Relaxed structures from a DFT study of Tl on In's site at the coherent twin boundary on (111) in InP (F-43m); a rotation twin

They can include metastable forms, forms that only their symmetry keeps from distorting, and reference structures, such as a clean host or a free molecule. Many lattices were held, and may come from another functional. Learned potentials proposed many of the starting structures, and made any amorphous part.

A periodic cell with the fault and a point defect at one site (119 In, 120 P and 1 Tl atoms), relaxed in r2SCAN:
240
Lattice="12.6145 -7.283 0 0 14.566 0 0 0 34.3467" pbc="T T T"
P 10.513 -3.643 2.568
P 0.002 -0.001 2.598
P 4.207 -0.002 2.567
P 8.411 -0.002 2.568
P 2.104 3.64 2.567
P 6.309 3.639 2.567
P 10.513 3.639 2.568
P 0.001 7.281 2.568
P 4.206 7.281 2.568
P 8.41 7.281 2.568
P 2.104 10.922 2.568
P 6.309 10.922 2.568
In 8.411 -4.857 3.426
In 2.108 -1.218 3.432
In 6.309 -1.216 3.426
In 10.514 -1.216 3.427
In 0.002 2.431 3.431
In 4.207 2.425 3.426
In 8.411 2.425 3.426
In 2.104 6.068 3.426
In 6.308 6.067 3.427
In 10.509 6.065 3.431
In 0.002 9.709 3.426
In 4.207 9.708 3.427
P 8.411 -4.857 6.001
P 2.106 -1.217 6.005
P 6.308 -1.216 6.001
P 10.514 -1.215 6.001
P 0.001 2.428 6.005
P 4.206 2.426 6
P 8.411 2.426 6.001
P 2.103 6.067 6.001
P 6.308 6.067 6.001
P 10.511 6.066 6.005
P 0.001 9.709 6
P 4.206 9.709 6.001
In 10.513 -6.071 6.864
In 4.208 -2.43 6.866
In 8.411 -2.429 6.863
In 2.104 1.213 6.864
In 6.309 1.212 6.863
In 10.513 1.212 6.863
In 0.001 4.856 6.866
In 4.206 4.854 6.863
In 8.41 4.853 6.866
In 2.104 8.495 6.863
In 6.309 8.495 6.863
In 0.001 12.136 6.863
P 10.513 -6.07 9.445
P 4.206 -2.429 9.446
P 8.41 -2.429 9.444
P 2.103 1.213 9.445
P 6.308 1.213 9.444
P 10.513 1.213 9.444
P 0.001 4.855 9.447
P 4.205 4.854 9.444
P 8.41 4.854 9.446
P 2.103 8.496 9.444
P 6.308 8.496 9.444
P 0 12.137 9.445
In 8.41 -4.856 10.301
In 2.103 -1.215 10.3
In 6.308 -1.215 10.301
In 10.512 -1.214 10.301
In 0 2.427 10.301
In 4.205 2.427 10.301
In 8.41 2.426 10.301
In 2.103 6.069 10.301
In 6.307 6.068 10.301
In 10.512 6.068 10.301
In 0 9.71 10.301
In 4.205 9.709 10.301
P 8.41 -4.855 12.875
P 2.102 -1.214 12.875
P 6.308 -1.214 12.875
P 10.512 -1.214 12.875
P 0 2.428 12.875
P 4.205 2.428 12.875
P 8.41 2.427 12.875
P 2.103 6.069 12.875
P 6.307 6.069 12.875
P 10.512 6.069 12.875
P 0 9.711 12.875
P 4.205 9.71 12.875
In 6.307 -3.642 13.733
In 10.512 -3.642 13.732
In 0 0 13.732
In 4.205 0 13.732
In 8.41 0 13.733
In 2.102 3.641 13.732
In 6.307 3.641 13.733
In 10.512 3.641 13.732
In 0 7.283 13.733
In 4.205 7.283 13.733
In 8.41 7.283 13.732
In 2.102 10.924 13.732
P 6.307 -3.641 16.307
P 10.512 -3.641 16.307
P 0 0.001 16.307
P 4.204 0.001 16.307
P 8.409 0.001 16.308
P 2.102 3.642 16.307
P 6.307 3.642 16.307
P 10.512 3.642 16.307
P 0 7.284 16.307
P 4.204 7.284 16.308
P 8.409 7.284 16.307
P 2.102 10.925 16.307
In 10.512 -6.068 17.166
In 4.204 -2.427 17.165
In 8.409 -2.427 17.165
In 2.102 1.215 17.166
In 6.306 1.215 17.165
In 10.512 1.215 17.165
In -0.001 4.856 17.165
In 4.204 4.856 17.165
In 8.409 4.856 17.165
In 2.102 8.498 17.165
In 6.307 8.498 17.165
In -0.001 12.139 17.166
P 10.511 -6.068 19.741
P 4.204 -2.426 19.741
P 8.409 -2.426 19.74
P 2.102 1.215 19.741
P 6.306 1.215 19.74
P 10.511 1.215 19.74
P -0.001 4.857 19.741
P 4.204 4.857 19.74
P 8.409 4.857 19.741
P 2.101 8.498 19.74
P 6.306 8.498 19.74
P -0.001 12.14 19.741
In 8.409 -4.854 20.598
In 2.101 -1.212 20.598
In 6.306 -1.212 20.598
In 10.511 -1.212 20.598
In -0.001 2.429 20.598
In 4.204 2.429 20.598
In 8.409 2.429 20.598
In 2.102 6.071 20.598
In 6.306 6.071 20.597
In 10.511 6.071 20.598
In -0.001 9.712 20.598
In 4.204 9.712 20.598
P 8.408 -4.853 23.172
P 2.101 -1.212 23.172
P 6.306 -1.211 23.172
P 10.511 -1.212 23.172
P -0.001 2.43 23.172
P 4.204 2.43 23.172
P 8.409 2.429 23.172
P 2.102 6.071 23.172
P 6.306 6.072 23.172
P 10.511 6.071 23.173
P -0.001 9.713 23.173
P 4.203 9.712 23.172
In 6.305 -3.639 24.033
In 10.511 -3.64 24.034
In -0.001 0.002 24.035
In 4.204 0.002 24.034
In 8.408 0.002 24.035
In 2.101 3.643 24.034
In 6.307 3.644 24.033
In 10.511 3.643 24.034
In -0.001 7.284 24.033
In 4.204 7.285 24.035
In 8.408 7.285 24.034
In 2.101 10.926 24.034
P 6.305 -3.639 26.614
P 10.511 -3.64 26.615
P -0.001 0.002 26.616
P 4.204 0.002 26.615
P 8.409 0.001 26.616
P 2.102 3.643 26.615
P 6.309 3.644 26.614
P 10.512 3.643 26.616
P -0.001 7.282 26.614
P 4.204 7.285 26.616
P 8.409 7.285 26.615
P 2.102 10.926 26.616
In 8.407 -4.853 27.469
In 2.102 -1.212 27.473
In 6.306 -1.212 27.472
In 10.512 -1.213 27.472
In 0 2.43 27.472
In 4.207 2.43 27.469
In 8.41 2.429 27.472
In 2.102 6.07 27.472
In 6.307 6.071 27.472
In 10.511 6.071 27.472
In 0 9.71 27.47
In 4.204 9.712 27.472
P 8.406 -4.853 30.043
P 2.102 -1.213 30.047
P 6.306 -1.213 30.047
P 10.512 -1.215 30.047
P 0.001 2.429 30.046
P 4.209 2.43 30.043
P 8.411 2.428 30.047
P 2.103 6.069 30.047
P 6.309 6.07 30.047
P 10.512 6.069 30.047
P 0 9.706 30.043
P 4.204 9.711 30.047
In 10.509 -6.067 30.896
In 4.205 -2.427 30.905
In 8.409 -2.427 30.904
In 2.106 1.217 30.898
In 6.309 1.215 30.904
In 10.512 1.213 30.904
In 0.001 4.856 30.905
In 4.206 4.856 30.904
In 8.411 4.856 30.905
In 2.103 8.496 30.905
In 6.306 8.498 30.904
In 0 12.134 30.898
P 4.206 -2.428 33.481
P 8.407 -2.427 33.48
P 2.129 1.226 33.471
P 6.313 1.215 33.479
P 10.513 1.208 33.48
P 0.001 4.853 33.481
P 4.21 4.857 33.479
P 8.411 4.855 33.48
P 2.104 8.491 33.48
P 6.304 8.498 33.48
P 10.488 8.509 33.468
P 0.002 12.108 33.471
In 6.308 -3.642 34.339
In 10.51 -3.637 34.339
Tl 0.002 -0.001 34.338
In 4.215 -0.002 34.339
In 8.411 -0.002 34.339
In 2.107 3.647 34.339
In 6.309 3.641 34.339
In 10.51 3.634 34.339
In 0.001 7.28 34.339
In 4.206 7.282 34.34
In 8.404 7.281 34.339
In 2.108 10.917 34.34
